Relaxed crystal structures

Ni2Ta9S6 (P-62m), relaxed in r2SCAN:
{"group": "P-62m", "cell": {"a": 10.144, "c": 3.387}, "sites": [["Ni", "2c", "1/3", "2/3", 0], ["Ta", "3f", 0.4539, 0, 0], ["Ta", "6k", 0.1989, 0.737, 0.5], ["S", "3f", 0.7038, 0, 0], ["S", "3g", 0.2713, 0, 0.5]]}

Ta3S2 (P21), relaxed in r2SCAN:
{"group": "P2_1", "cell": {"a": 7.434, "b": 5.599, "c": 9.548, "beta": 106.52}, "sites": [["Ta", "2a", 0.9955, 0, 0.0009], ["Ta", "2a", 0.6574, 0.2675, 0.0037], ["Ta", "2a", 0.999, 0.2511, 0.2716], ["Ta", "2a", 0.7986, 0.25, 0.7388], ["Ta", "2a", 0.3381, 0.2492, 0.1573], ["Ta", "2a", 0.2183, 0.246, 0.8388], ["S", "2a", 0.3163, 0.3865, 0.3992], ["S", "2a", 0.0038, 0.3769, 0.5928], ["S", "2a", 0.681, 0.3739, 0.2572], ["S", "2a", 0.4926, 0.3744, 0.7498]]}

Ta3S2 (P2/c), relaxed in r2SCAN:
{"group": "P2/c", "cell": {"a": 8.908, "b": 7.52, "c": 5.614, "beta": 100.28}, "sites": [["Ta", "2a", 0, 0, 0], ["Ta", "2e", 0, 0.3431, 0.25], ["Ta", "4g", 0.2793, 0.1051, 0.3283], ["Ta", "4g", 0.163, 0.7205, 0.2942], ["S", "4g", 0.4138, 0.8291, 0.4886], ["S", "4g", 0.2613, 0.4153, 0.4489]]}
